Relaxed point defects in K2CsVSe4 (Pnma)

Each is one defect in a periodic cell, named by the atoms that it adds and removes. Nearby atoms may have rearranged, and its site needn't be the most stable one. Unless it was free, the lattice is the bulk crystal's, which may come from another functional.

One K vacancy (Cs8K15Se32V8, charge -1), relaxed in r2SCAN+rVV10:
63
Lattice="-9.8581 0 -9.7986 -9.8581 0 9.7986 0 10.6515 -9.7986" pbc="T T T"
Cs -11.283 8.03 -15.729
Se -8.122 9.847 -15.366
K -14.372 10.131 -12.672
K -4.532 10.15 -12.621
Se -11.895 7.934 -12.321
Se -7.061 8.038 -12.312
K -9.42 5.782 -11.893
K -9.583 10.219 -11.457
Se -9.845 2.693 -10.41
Se -6.605 4.522 -10.386
V -12.045 7.861 -10.059
V -7.711 2.7 -9.608
Se -13.158 6 -9.395
Se -13.11 9.743 -9.378
Se -3.205 9.808 -9.319
Se -9.924 7.764 -9.215
Cs -6.442 7.962 -8.858
Cs -16.248 7.924 -8.819
K -10.266 0.477 -7.839
K -10.453 4.902 -7.627
Se -12.719 2.575 -7.295
Se -7.84 2.775 -7.344
K -15.176 4.805 -6.937
K -5.264 4.807 -6.936
Cs -11.248 9.138 -6.177
Se -4.904 7.951 -5.557
Se -17.955 6.123 -5.511
Se -8.238 6.292 -5.531
Se -14.734 8.014 -5.512
Se -7.947 10.034 -5.242
V -12.635 2.597 -5.019
V -2.77 2.636 -4.967
V -16.911 8.004 -4.784
V -7.038 8.029 -4.714
Se -1.778 4.637 -4.538
Se -11.573 0.728 -4.283
Se -4.963 2.7 -4.307
Se -11.565 4.466 -4.332
Se -14.78 2.628 -4.227
Cs -8.412 2.555 -3.922
K -14.321 5.821 -2.901
K -4.468 5.771 -2.89
Se -11.864 8.001 -2.541
Se -6.913 7.897 -2.448
K -9.385 5.802 -2.123
K -9.297 10.128 -2.003
Cs -13.306 2.567 -0.863
Cs -3.517 2.618 -0.902
Se -6.67 0.791 -0.564
Se -9.851 2.778 -0.645
Se -6.617 4.532 -0.554
Se -16.515 0.773 -0.429
V -11.99 7.95 -0.274
V -7.72 2.681 0.168
Se -13.071 6.063 0.42
Se -9.861 7.934 0.561
K -10.379 4.701 2.042
Se -7.796 2.665 2.422
Se -12.508 2.193 2.617
K -15.299 0.499 2.822
K -5.375 0.471 2.814
Cs -8.417 2.746 5.821
Se -11.598 1.019 6.029

One V vacancy (Cs8K16Se32V7, charge -5), relaxed in r2SCAN+rVV10:
63
Lattice="-9.8581 0 -9.7986 -9.8581 0 9.7986 0 10.6515 -9.7986" pbc="T T T"
Cs -11.278 8.25 -15.728
Se -8.155 9.934 -15.233
K -4.435 10.229 -12.72
K -14.415 10.093 -12.561
Se -11.913 7.924 -12.261
Se -6.978 8.085 -12.27
K -9.423 5.76 -11.92
K -9.459 10.171 -11.824
Se -10.24 2.668 -10.775
Se -6.707 5.145 -10.327
V -11.974 7.968 -9.975
Se -13.066 9.832 -9.323
Se -12.967 6.081 -9.178
Se -9.817 8.085 -9.21
Se -3.111 9.904 -9.189
Cs -16.194 7.848 -8.824
Cs -6.343 8.159 -8.811
K -9.448 0.691 -8.431
K -9.45 4.656 -8.444
Se -12.569 2.677 -7.188
K -5.419 4.893 -7.067
Se -7.556 2.68 -6.957
K -15.215 4.832 -6.866
Cs -11.274 7.704 -5.928
Se -4.886 7.934 -5.513
Se -14.748 8.05 -5.524
Se -8.144 6.037 -5.438
Se -18.012 6.16 -5.418
Se -8.151 9.813 -5.433
V -2.79 2.657 -5.133
V -12.658 2.662 -4.931
V -7.066 7.907 -4.726
V -16.922 8.07 -4.722
Se -1.71 4.56 -4.517
Se -14.862 2.67 -4.288
Se -4.896 2.656 -4.272
Se -11.684 0.779 -4.124
Se -11.664 4.521 -4.095
Cs -8.454 2.646 -3.844
Cs -18.234 2.652 -3.724
K -4.441 5.732 -2.905
K -14.415 5.877 -2.78
Se -6.991 7.898 -2.474
Se -11.912 8.024 -2.458
K -9.438 10.219 -2.126
K -9.446 5.795 -2.016
Cs -3.623 2.638 -0.822
Cs -14.176 2.67 -0.731
Se -16.586 0.215 -0.523
Se -6.748 0.807 -0.502
Se -10.007 2.671 -0.516
Se -6.739 4.514 -0.484
V -11.965 8.015 -0.171
V -7.85 2.659 0.244
Se -13.039 6.164 0.532
Se -9.807 7.917 0.587
K -10.387 0.465 2.093
K -10.366 4.857 2.111
Se -12.808 2.667 2.388
Se -7.858 2.65 2.522
K -15.289 0.447 2.717
K -5.339 0.492 2.955
Se -11.576 0.738 5.26

One V vacancy (Cs8K16Se32V7, charge -4, atomic moments summing to 0.6 μB), relaxed in r2SCAN+rVV10:
63
Lattice="-9.8581 0 -9.7986 -9.8581 0 9.7986 0 10.6515 -9.7986" pbc="T T T"
Cs -11.259 8.193 -15.715
Se -8.104 9.873 -15.198
K -4.46 10.18 -12.691
K -14.38 10.192 -12.463
Se -11.92 7.984 -12.251
Se -6.993 7.979 -12.224
K -9.495 5.732 -11.905
K -9.406 10.18 -11.876
Se -10.13 2.664 -10.766
Se -6.83 5.248 -10.211
V -11.969 7.994 -9.967
Se -13.095 9.823 -9.266
Se -12.926 6.076 -9.2
Se -9.817 8.122 -9.21
Se -3.071 9.911 -9.189
Cs -6.344 8.246 -8.753
Cs -16.202 7.77 -8.746
K -9.55 4.69 -8.375
K -9.625 0.626 -8.349
Se -7.353 2.612 -7.376
Se -12.604 2.684 -7.209
K -5.369 4.981 -6.971
K -15.193 4.798 -6.841
Cs -11.264 7.758 -5.921
Se -18.026 6.107 -5.409
Se -8.096 6.1 -5.383
Se -14.733 7.929 -5.442
Se -4.88 8.043 -5.432
Se -8.16 9.861 -5.427
V -2.811 2.656 -5.152
V -12.651 2.666 -4.946
V -16.912 7.981 -4.677
V -7.054 7.998 -4.672
Se -1.748 4.561 -4.515
Se -4.921 2.66 -4.291
Se -11.64 0.776 -4.211
Cs -8.447 2.646 -4.17
Se -14.838 2.667 -4.219
Se -11.626 4.531 -4.173
K -4.453 5.779 -2.878
K -14.385 5.793 -2.681
Se -11.928 7.977 -2.441
Se -7 8.022 -2.415
K -9.4 5.797 -2.064
K -9.523 10.248 -2.11
Cs -3.528 2.639 -0.894
Se -9.925 2.67 -0.672
Se -6.674 0.819 -0.596
Se -6.67 4.52 -0.574
Cs -14.522 2.685 -0.545
Se -16.738 0.141 -0.382
V -11.965 7.994 -0.157
V -7.787 2.665 0.13
Se -13.07 6.171 0.582
Se -9.809 7.872 0.586
K -10.384 0.499 2.029
K -10.36 4.828 2.047
Se -12.803 2.67 2.38
Se -7.842 2.65 2.414
K -15.188 0.317 2.858
K -5.314 0.534 2.97
Se -11.62 0.729 5.258
Cs -8.442 2.654 5.938

One interstitial Cs atom (Cs9K16Se32V8, charge +1), loosely relaxed in r2SCAN+rVV10:
65
Lattice="-9.8581 0 -9.7986 -9.8581 0 9.7986 0 10.6515 -9.7986" pbc="T T T"
Se -8.142 9.861 -15.296
K -14.383 10.092 -12.698
K -4.583 10.202 -12.59
Se -11.878 8.007 -12.282
Se -7.021 7.972 -12.32
K -9.433 5.805 -12.01
K -9.408 10.163 -12.028
Se -9.815 2.459 -10.504
Se -6.714 4.466 -10.366
V -11.99 7.96 -10.023
V -7.684 2.519 -9.687
Se -13.072 6.067 -9.384
Se -3.23 9.837 -9.386
Se -13.051 9.828 -9.299
Se -9.856 7.93 -9.193
Cs -16.255 7.957 -8.906
Cs -6.356 7.957 -8.906
K -9.833 4.844 -8.373
K -10.387 0.506 -7.799
Se -7.787 2.56 -7.42
Se -12.485 3.017 -7.104
K -15.3 4.813 -6.985
K -5.287 4.784 -6.988
Cs -11.705 6.266 -6.028
Cs -1.464 7.997 -6.004
Cs -11.606 9.683 -5.892
Se -8.171 6.113 -5.623
Se -14.77 7.999 -5.561
Se -4.943 7.969 -5.616
Se -18.004 6.14 -5.538
Se -8.088 9.913 -5.524
V -12.662 2.53 -4.872
V -2.78 2.778 -4.871
V -7.094 7.969 -4.854
V -16.938 7.992 -4.788
Se -11.668 0.543 -4.491
Se -1.794 4.782 -4.539
Se -14.856 2.497 -4.278
Se -4.977 2.813 -4.284
Cs -8.427 2.658 -4.029
Se -11.681 4.078 -3.557
K -4.473 5.852 -2.898
K -14.44 5.759 -2.785
Se -6.989 7.923 -2.59
Se -11.912 7.989 -2.624
K -9.379 5.833 -2.055
K -9.309 10.098 -2.082
Cs -13.381 2.559 -0.747
Cs -3.55 2.677 -0.732
Se -9.836 2.773 -0.711
Se -16.423 0.67 -0.551
Se -6.598 4.572 -0.616
Se -6.728 0.778 -0.547
V -12.011 7.98 -0.337
V -7.703 2.736 0.101
Se -13.067 6.099 0.39
Se -9.888 7.988 0.496
K -9.8 0.37 1.431
K -10.391 4.785 1.992
Se -7.803 2.733 2.368
Se -12.433 2.232 2.714
K -15.273 0.48 2.833
K -5.286 0.52 2.808
Cs -8.436 2.727 5.765
Se -11.656 1.272 6.291

One interstitial K atom (Cs8K17Se32V8, charge +1), relaxed in r2SCAN+rVV10:
65
Lattice="-9.8581 0 -9.7986 -9.8581 0 9.7986 0 10.6515 -9.7986" pbc="T T T"
Se -8.142 9.813 -15.281
K -14.282 10.095 -12.747
K -4.499 10.141 -12.51
Se -7.021 8.018 -12.265
Se -11.959 7.911 -12.186
K -9.437 5.821 -11.847
K -9.529 10.106 -11.741
Se -9.923 2.731 -10.448
Se -6.756 4.693 -10.211
V -7.722 2.676 -9.863
V -12.138 8 -9.926
Se -3.21 9.816 -9.25
Se -12.95 10.046 -9.334
Se -13.49 6.32 -9.187
Se -10.007 7.815 -9.117
Cs -16.363 9.346 -8.91
Cs -6.486 7.985 -8.777
K -10.333 0.415 -7.811
Se -7.519 2.132 -7.655
K -10.235 4.708 -7.738
Se -12.707 2.528 -7.337
K -5.513 4.744 -6.952
K -14.773 4.864 -6.481
Cs -11.323 7.957 -5.831
Cs -1.494 7.968 -5.848
Se -14.812 7.928 -5.525
Se -4.992 7.95 -5.505
Se -18.025 6.058 -5.394
Se -8.184 6.074 -5.389
Se -8.177 9.824 -5.423
V -12.625 2.529 -5.065
V -2.811 2.711 -5.051
V -16.959 7.954 -4.729
V -7.115 7.955 -4.672
Se -11.513 0.692 -4.353
Se -11.658 4.477 -4.397
Se -1.699 4.551 -4.353
Se -14.768 2.491 -4.279
Se -4.934 2.75 -4.206
Cs -8.447 2.563 -4.12
K -4.495 5.836 -2.899
K -14.433 5.786 -2.761
Se -11.983 7.924 -2.424
Se -7.021 7.971 -2.394
K -9.518 5.757 -2.181
K -9.54 10.154 -2.159
Se -16.595 1.14 -1.386
Se -6.756 4.224 -1.221
Cs -13.387 2.734 -0.958
Cs -3.529 2.695 -0.904
Se -9.943 2.566 -0.63
Se -6.755 0.619 -0.456
V -12.017 7.938 -0.158
V -7.755 2.597 -0.016
Se -13.127 6.116 0.591
Se -9.835 7.905 0.606
K -7.136 6.113 1.242
K -10.234 0.531 2.064
K -10.47 4.783 2.084
Se -7.608 3.025 2.228
Se -12.8 2.695 2.482
K -5.467 0.499 2.825
K -14.822 0.367 3.407
Se -11.68 0.762 5.395
Cs -8.487 2.658 5.648

One interstitial V atom (Cs8K16Se32V9, charge +5), relaxed in r2SCAN+rVV10:
65
Lattice="-9.8581 0 -9.7986 -9.8581 0 9.7986 0 10.6515 -9.7986" pbc="T T T"
Se -7.927 9.608 -15.629
K -14.308 9.924 -12.749
Se -6.832 7.844 -12.6
K -4.627 10.337 -12.585
Se -12.077 7.662 -12.228
K -9.489 9.877 -12.247
K -9.485 5.775 -11.765
Se -9.643 2.715 -10.644
Se -6.507 4.696 -10.2
V -12.052 7.996 -10.005
V -7.539 2.714 -9.737
Se -13.021 9.948 -9.515
Se -9.913 8.043 -9.289
Se -3.239 10.084 -9.201
Cs -16.299 8.355 -9.058
Cs -6.404 8.137 -8.978
Se -13.043 6.187 -8.869
K -10.255 0.595 -8.029
K -10.091 4.785 -7.901
V -14.783 4.897 -7.777
Se -7.725 2.523 -7.48
Se -13.226 3.145 -7.365
K -5.421 4.85 -7.041
Se -15.135 6.534 -6.056
Cs -1.703 8.067 -6.012
Cs -11.468 7.859 -5.866
Se -5.069 7.911 -5.683
Se -8.281 9.715 -5.731
Se -8.25 5.987 -5.449
Se -18.586 6.079 -5.373
V -2.902 2.612 -5.145
V -12.728 2.659 -5.065
V -17.054 7.655 -5.033
Se -11.48 0.804 -4.895
V -7.198 7.911 -4.878
Se -5.062 2.618 -4.395
Se -1.794 4.396 -4.286
Se -11.651 4.403 -4.17
Se -14.711 2.221 -4.134
Cs -8.471 2.633 -4
K -16.513 4.57 -3.542
K -4.73 5.686 -3.29
K -13.95 6.042 -2.568
Se -7.044 7.984 -2.607
Se -11.912 8.334 -2.445
K -9.532 6.046 -2.092
K -9.305 10.214 -2.064
Cs -3.156 2.646 -1.209
Cs -13.085 2.8 -0.972
Se -16.256 0.982 -0.813
Se -9.338 3.184 -0.289
Se -5.864 4.819 -0.264
V -12.009 8.237 -0.173
Se -6.423 1.122 -0.125
V -7.236 3.09 0.489
Se -13.099 6.37 0.515
Se -9.873 8.148 0.604
K -10.355 0.505 1.916
K -10.544 5.088 2.024
Se -12.71 2.765 2.39
K -15.056 0.566 2.71
Se -6.92 3.661 2.741
K -5.346 0.38 2.983
Se -11.84 0.617 5.228
Cs -8.825 2.2 5.419

One interstitial V atom (Cs8K16Se32V9, charge +3, atomic moments summing to 1.9 μB), loosely relaxed in r2SCAN+rVV10:
65
Lattice="-9.8581 0 -9.7986 -9.8581 0 9.7986 0 10.6515 -9.7986" pbc="T T T"
K -8.867 9.665 -17.331
Se -7.575 10.133 -14.577
K -4.725 10.234 -12.799
K -14.499 10.204 -12.728
Se -11.912 8.315 -12.356
Se -6.993 7.385 -12.284
K -9.243 10.108 -11.797
K -9.804 5.821 -11.723
Se -10.314 2.121 -10.345
V -12.033 8.156 -10.095
Se -7.289 4.345 -9.878
Se -12.973 6.15 -9.572
V -8.236 2.363 -9.404
Se -13.203 9.926 -9.308
Se -3.298 6.413 -9.162
Se -9.926 8.207 -9.221
Cs -16.015 7.779 -8.98
Cs -6.522 8.06 -8.868
Se -2.346 10.104 -8.648
V -11.051 1.554 -7.931
K -10.171 5.221 -7.918
Se -12.772 3.191 -7.679
Se -8.773 2.228 -7.161
K -15.433 4.897 -6.991
K -5.428 4.902 -6.938
Se -18.089 6.581 -5.932
Cs -1.639 7.831 -5.912
Cs -11.275 8.114 -5.832
Se -4.976 8.062 -5.614
Se -8.173 6.173 -5.531
Se -14.666 7.828 -5.496
Se -11.352 0.826 -5.382
V -12.549 2.761 -5.378
Se -8.145 9.951 -5.418
V -2.842 2.734 -5.141
V -7.096 8.043 -4.789
V -16.79 7.948 -4.676
Se -14.613 2.596 -4.457
Se -11.488 4.511 -4.481
Se -5.011 2.799 -4.431
Se -1.71 4.545 -4.37
Cs -18.292 2.8 -3.911
Cs -8.337 2.759 -3.769
K -4.451 5.927 -2.967
K -14.083 5.823 -2.869
Se -6.988 7.959 -2.523
K -9.409 5.779 -2.294
Se -12.049 8.283 -2.305
K -9.365 10.085 -2.196
Cs -3.735 2.707 -1.219
Cs -13.579 2.707 -0.876
Se -9.935 2.566 -0.618
Se -6.755 4.489 -0.576
Se -6.619 0.766 -0.481
Se -16.712 0.678 -0.194
V -11.815 8.086 -0.08
V -7.789 2.619 0.186
Se -9.698 7.48 0.313
K -10.327 4.762 1.986
K -10.385 0.539 2.052
Se -12.769 2.759 2.395
Se -7.845 2.642 2.453
K -5.327 0.486 2.731
K -14.993 0.412 2.994
Se -11.696 0.838 5.386

One interstitial V atom (Cs8K16Se32V9, charge +4, atomic moments summing to 1.1 μB), relaxed in r2SCAN+rVV10:
65
Lattice="-9.8581 0 -9.7986 -9.8581 0 9.7986 0 10.6515 -9.7986" pbc="T T T"
K -8.771 9.615 -17.362
Se -7.606 10.133 -14.573
K -4.768 10.261 -12.807
K -14.536 10.175 -12.683
Se -6.995 7.396 -12.276
Se -11.928 8.324 -12.341
K -9.244 10.111 -11.773
K -9.805 5.844 -11.749
Se -10.34 2.145 -10.262
V -12.041 8.141 -10.08
Se -7.271 4.321 -9.86
Se -12.962 6.117 -9.568
V -8.219 2.349 -9.394
Se -13.206 9.905 -9.279
Se -9.933 8.189 -9.221
Se -3.301 6.452 -9.113
Cs -15.993 7.747 -9.002
Cs -6.552 8.062 -8.861
Se -2.331 10.165 -8.668
V -11.075 1.454 -7.894
K -10.161 5.193 -7.942
Se -12.744 3.13 -7.705
Se -8.785 2.174 -7.159
K -15.422 4.902 -7.005
K -5.414 4.903 -6.916
Se -18.092 6.569 -5.922
Cs -1.612 7.887 -5.882
Cs -11.287 8.142 -5.855
Se -8.178 6.177 -5.554
Se -4.976 8.076 -5.624
Se -14.68 7.834 -5.488
Se -11.252 0.886 -5.397
V -12.531 2.793 -5.395
Se -8.149 9.954 -5.422
V -2.835 2.74 -5.132
V -7.103 8.043 -4.8
V -16.804 7.95 -4.67
Se -14.572 2.572 -4.467
Se -11.504 4.571 -4.544
Se -5.01 2.8 -4.442
Se -1.723 4.575 -4.392
Cs -18.301 2.824 -3.933
Cs -8.316 2.776 -3.77
K -4.455 5.934 -2.976
K -14.113 5.816 -2.872
Se -7.012 7.948 -2.534
K -9.389 5.752 -2.312
Se -12.086 8.306 -2.285
K -9.372 10.097 -2.235
Cs -3.745 2.73 -1.245
Cs -13.551 2.658 -0.871
Se -9.931 2.583 -0.625
Se -6.751 4.496 -0.587
Se -6.614 0.775 -0.471
Se -16.734 0.655 -0.217
V -11.816 8.072 -0.082
V -7.786 2.633 0.183
Se -9.709 7.467 0.292
K -10.368 0.538 2.039
K -10.335 4.762 2.02
Se -12.762 2.74 2.404
Se -7.848 2.664 2.451
K -5.394 0.495 2.737
K -14.977 0.386 3.017
Se -11.693 0.852 5.433

One interstitial V atom (Cs8K16Se32V9, charge +2, atomic moments summing to 2.7 μB), loosely relaxed in r2SCAN+rVV10:
65
Lattice="-9.8581 0 -9.7986 -9.8581 0 9.7986 0 10.6515 -9.7986" pbc="T T T"
K -8.891 9.717 -17.364
Se -7.587 10.139 -14.584
K -4.706 10.217 -12.806
K -14.489 10.19 -12.692
Se -11.896 8.268 -12.355
Se -7.02 7.385 -12.298
K -9.259 10.095 -11.808
K -9.794 5.738 -11.659
Se -10.26 2.322 -10.305
V -12.022 8.132 -10.092
Se -7.109 4.382 -9.901
Se -12.979 6.137 -9.571
V -8.119 2.42 -9.414
Se -13.187 9.906 -9.304
Se -9.914 8.17 -9.212
Se -3.299 6.38 -9.145
Cs -16.021 7.755 -8.974
Cs -6.481 8.059 -8.87
Se -2.377 10.107 -8.774
V -11.004 1.582 -7.907
K -10.215 5.162 -7.897
Se -12.884 3.144 -7.663
Se -8.652 2.257 -7.182
K -15.449 4.878 -6.927
K -5.431 4.903 -6.925
Se -18.107 6.595 -5.95
Cs -1.646 7.896 -5.945
Cs -11.278 8.113 -5.821
Se -4.98 8.077 -5.595
Se -8.177 6.194 -5.546
Se -14.68 7.837 -5.497
Se -11.296 0.85 -5.355
V -12.569 2.754 -5.392
Se -8.155 9.965 -5.412
V -2.835 2.739 -5.13
V -7.107 8.057 -4.782
V -16.809 7.956 -4.687
Se -11.518 4.541 -4.523
Se -14.625 2.555 -4.408
Se -5.005 2.793 -4.412
Se -1.711 4.576 -4.4
Cs -18.268 2.79 -3.899
Cs -8.37 2.779 -3.797
K -4.465 5.916 -2.959
K -14.102 5.803 -2.85
Se -7.018 7.964 -2.518
K -9.448 5.787 -2.301
Se -12.047 8.24 -2.323
K -9.42 10.13 -2.115
Cs -3.707 2.642 -1.193
Cs -13.591 2.712 -0.876
Se -9.944 2.548 -0.627
Se -6.759 4.471 -0.598
Se -6.639 0.744 -0.492
Se -16.702 0.641 -0.237
V -11.828 8.071 -0.076
V -7.795 2.607 0.171
Se -9.696 7.482 0.321
K -10.387 0.52 2.047
K -10.346 4.767 1.976
Se -7.863 2.637 2.44
Se -12.773 2.737 2.405
K -5.303 0.504 2.733
K -15.071 0.452 2.939
Se -11.681 0.849 5.398

Se in place of one Cs atom (Cs7K16Se33V8, charge +1), relaxed in r2SCAN+rVV10:
64
Lattice="-9.8581 0 -9.7986 -9.8581 0 9.7986 0 10.6515 -9.7986" pbc="T T T"
Cs -11.307 7.982 -15.697
Se -8.165 9.777 -15.223
K -4.473 10.142 -12.724
K -14.464 10.1 -12.508
Se -6.927 7.908 -12.263
Se -11.898 8.093 -12.281
K -9.229 10.003 -11.874
K -9.437 5.806 -11.816
Se -9.839 2.669 -10.389
Se -6.646 4.522 -10.25
V -11.999 8.012 -10.01
V -7.729 2.668 -9.506
Se -13.053 6.102 -9.361
Se -3.144 9.83 -9.269
Se -9.86 8.01 -9.204
Se -13.081 9.847 -9.231
Cs -6.362 7.934 -8.831
Cs -16.238 7.97 -8.846
K -10.111 0.37 -7.89
K -10.306 4.872 -7.821
Se -12.669 2.462 -7.319
Se -7.88 2.702 -7.245
K -15.177 4.881 -6.966
K -5.39 4.825 -6.888
Cs -11.32 8.235 -5.913
Se -8.181 6.274 -5.603
Se -17.969 6.041 -5.464
Se -14.786 7.956 -5.545
Se -4.92 8.08 -5.507
Se -8.106 9.998 -5.352
V -2.799 2.686 -5.066
V -12.635 2.879 -5.123
Se -11.918 4.934 -4.76
V -7.085 8.055 -4.753
V -16.923 7.924 -4.741
Se -1.714 4.572 -4.394
Se -14.71 2.555 -4.285
Se -4.943 2.683 -4.292
Se -11.159 1.301 -4.043
Cs -18.263 2.713 -3.919
Se -9.22 2.384 -3.229
K -4.444 5.833 -2.943
K -14.38 5.814 -2.759
Se -11.892 7.948 -2.476
Se -7.027 7.903 -2.482
K -9.388 5.711 -2.393
K -9.403 10.146 -2.026
Cs -3.362 2.624 -1.051
Cs -13.432 2.628 -0.87
Se -9.782 2.579 -0.894
Se -6.529 4.478 -0.629
Se -6.496 0.748 -0.488
Se -16.538 0.757 -0.384
V -11.978 7.936 -0.209
V -7.562 2.629 0.075
Se -13.078 6.082 0.513
Se -9.829 7.875 0.556
K -10.304 0.429 2.029
K -10.374 4.914 2.057
Se -7.937 2.709 2.283
Se -12.694 2.629 2.452
K -5.42 0.454 2.841
K -15.3 0.518 2.929
Se -11.563 0.852 5.509

Se in place of one Cs atom (Cs7K16Se33V8, charge -1), relaxed in r2SCAN+rVV10:
64
Lattice="-9.8581 0 -9.7986 -9.8581 0 9.7986 0 10.6515 -9.7986" pbc="T T T"
Se -8.154 9.8 -15.317
K -14.369 10.181 -12.698
K -4.515 10.155 -12.707
Se -11.898 8.014 -12.271
Se -6.986 7.977 -12.304
K -9.322 10.231 -12.033
K -9.415 5.81 -11.832
Se -9.806 2.662 -10.438
Se -6.611 4.536 -10.292
V -11.963 8.019 -10.001
V -7.683 2.662 -9.575
Se -12.997 6.135 -9.273
Se -3.137 9.835 -9.263
Se -13.054 9.876 -9.274
Se -9.816 8.038 -9.222
Cs -16.201 7.986 -8.882
Cs -6.343 7.987 -8.88
K -10.299 0.525 -7.727
K -10.316 4.795 -7.719
Se -12.791 2.651 -7.388
Se -7.829 2.673 -7.315
K -15.292 4.783 -6.937
K -5.409 4.841 -6.928
Cs -11.341 7.991 -5.91
Cs -1.478 8.018 -5.906
Se -8.156 6.21 -5.555
Se -14.803 7.951 -5.572
Se -4.941 8.048 -5.569
Se -18.034 6.075 -5.452
Se -8.166 9.932 -5.423
V -12.708 2.661 -5.117
V -2.863 2.666 -5.092
V -16.95 7.954 -4.779
V -7.089 8.038 -4.778
Se -11.653 0.797 -4.397
Se -11.656 4.537 -4.417
Se -1.78 4.545 -4.389
Se -14.863 2.664 -4.302
Se -5.003 2.664 -4.309
K -14.362 5.802 -2.903
K -4.503 5.82 -2.903
Se -11.896 7.976 -2.481
Se -6.985 7.983 -2.506
Se -8.5 2.662 -2.448
K -9.332 5.746 -2.273
K -9.401 10.169 -2.039
Cs -3.348 2.647 -1.057
Cs -13.357 2.655 -1.03
Se -9.893 2.663 -0.555
Se -16.476 0.776 -0.474
Se -6.348 0.743 -0.365
Se -6.333 4.567 -0.374
V -11.964 7.958 -0.211
V -7.515 2.661 -0.054
Se -13.063 6.101 0.508
Se -9.818 7.934 0.569
K -10.322 0.437 2.049
K -10.338 4.895 2.044
Se -7.981 2.671 2.245
Se -12.766 2.658 2.428
K -15.277 0.49 2.871
K -5.445 0.551 2.863
Se -11.637 0.793 5.423
Cs -8.478 2.675 5.756

Se in place of one Cs atom (Cs7K16Se33V8, charge -3), relaxed in r2SCAN+rVV10:
64
Lattice="-9.8581 0 -9.7986 -9.8581 0 9.7986 0 10.6515 -9.7986" pbc="T T T"
Cs -11.327 7.905 -15.588
Se -8.217 9.672 -15.585
K -14.467 10.159 -12.711
K -4.351 10.137 -12.579
Se -7.076 8.243 -12.327
Se -11.901 8.179 -12.163
K -9.446 5.96 -11.828
Se -10.005 2.678 -10.516
Se -6.744 4.573 -10.463
V -12.029 8.08 -9.905
V -7.825 2.651 -9.808
Se -13.104 6.163 -9.275
Se -3.242 9.816 -9.308
Se -9.907 8.009 -9.086
Se -13.136 9.894 -9.102
Cs -6.413 7.918 -8.885
Cs -16.275 8.103 -8.898
K -10.415 0.516 -7.768
K -10.377 4.783 -7.757
Se -7.932 2.605 -7.57
Se -12.84 2.675 -7.32
K -15.249 4.871 -6.904
K -5.549 4.645 -6.662
Se -8.215 6.316 -5.789
Cs -11.33 8.069 -5.797
Se -14.786 8 -5.543
Se -4.922 7.983 -5.548
Se -8.078 9.968 -5.366
Se -17.944 6.016 -5.32
V -12.732 2.659 -5.05
V -2.685 2.667 -4.961
V -16.953 7.989 -4.795
V -7.092 8.003 -4.813
Se -7.38 2.712 -4.498
Se -11.703 0.753 -4.397
Se -11.698 4.549 -4.369
Se -1.611 4.605 -4.333
Se -14.868 2.657 -4.23
Se -4.713 2.637 -3.943
K -14.493 5.809 -2.897
K -8.836 0.404 -2.772
K -4.385 5.82 -2.788
K -8.857 4.984 -2.741
Se -7.083 7.77 -2.544
Se -11.889 7.762 -2.371
K -9.47 10.022 -2.046
Cs -13.355 2.661 -0.876
Se -16.61 0.764 -0.754
Cs -3.541 2.667 -0.81
Se -9.807 2.672 -0.527
Se -6.58 0.78 -0.296
Se -6.581 4.568 -0.293
V -12.027 7.885 -0.114
V -7.683 2.673 0.315
Se -13.141 6.087 0.708
Se -9.906 7.967 0.71
K -10.358 0.546 2.061
K -10.36 4.785 2.069
Se -12.896 2.664 2.526
Se -7.842 2.669 2.578
K -5.379 0.472 2.884
K -15.374 0.663 3.191
Se -11.457 0.729 5.457
Cs -8.439 2.667 5.934

Se in place of one K atom (Cs8K15Se33V8, charge +1), relaxed in r2SCAN+rVV10:
64
Lattice="-9.8581 0 -9.7986 -9.8581 0 9.7986 0 10.6515 -9.7986" pbc="T T T"
Cs -11.252 7.987 -15.707
Se -8.147 9.819 -15.332
K -4.528 10.116 -12.692
K -14.354 10.184 -12.61
Se -7.086 7.916 -12.364
Se -11.953 7.979 -12.277
K -9.542 5.802 -11.786
K -9.55 10.123 -11.715
Se -6.666 4.485 -10.475
Se -9.924 2.734 -10.363
V -12.081 7.96 -10.01
V -7.771 2.702 -9.627
Se -13.184 9.812 -9.355
Se -13.163 6.072 -9.35
Se -3.232 9.804 -9.345
Se -9.943 7.936 -9.146
Cs -6.373 7.817 -8.99
Cs -16.305 7.998 -8.812
K -10.281 0.501 -7.778
K -10.461 4.944 -7.662
Se -7.835 2.827 -7.364
Se -12.708 2.648 -7.322
K -5.209 4.759 -6.974
K -15.036 4.888 -6.833
Cs -11.475 9.115 -6.101
Se -17.929 6.072 -5.671
Se -8.232 6.305 -5.605
Se -4.929 7.93 -5.56
Se -14.763 8.022 -5.533
Se -8.063 10.14 -5.101
V -12.644 2.612 -5.048
V -2.796 2.683 -4.943
V -16.935 7.946 -4.831
V -7.043 7.988 -4.783
Se -1.814 4.69 -4.527
Se -11.619 0.697 -4.388
Se -14.796 2.617 -4.259
Se -4.991 2.741 -4.272
Se -11.567 4.461 -4.323
Cs -8.472 2.528 -4.023
Cs -18.285 2.902 -3.877
K -14.321 5.798 -2.907
K -4.471 5.784 -2.812
Se -11.891 7.984 -2.542
Se -7.05 8.038 -2.546
K -9.48 5.806 -2.098
K -9.55 10.236 -1.804
Cs -13.397 2.579 -0.857
Cs -3.534 2.632 -0.901
Se -6.715 0.83 -0.798
Se -9.897 2.671 -0.67
Se -16.619 0.756 -0.468
Se -6.717 4.542 -0.36
V -12.024 7.926 -0.277
V -7.771 2.612 0.035
Se -13.077 6.024 0.401
Se -9.902 7.901 0.567
K -10.405 4.683 2.035
Se -8.407 0.003 2.372
Se -7.749 2.33 2.409
Se -12.549 2.228 2.641
K -15.355 0.539 2.829
K -5.076 0.366 2.939
Se -11.595 1.069 6.025
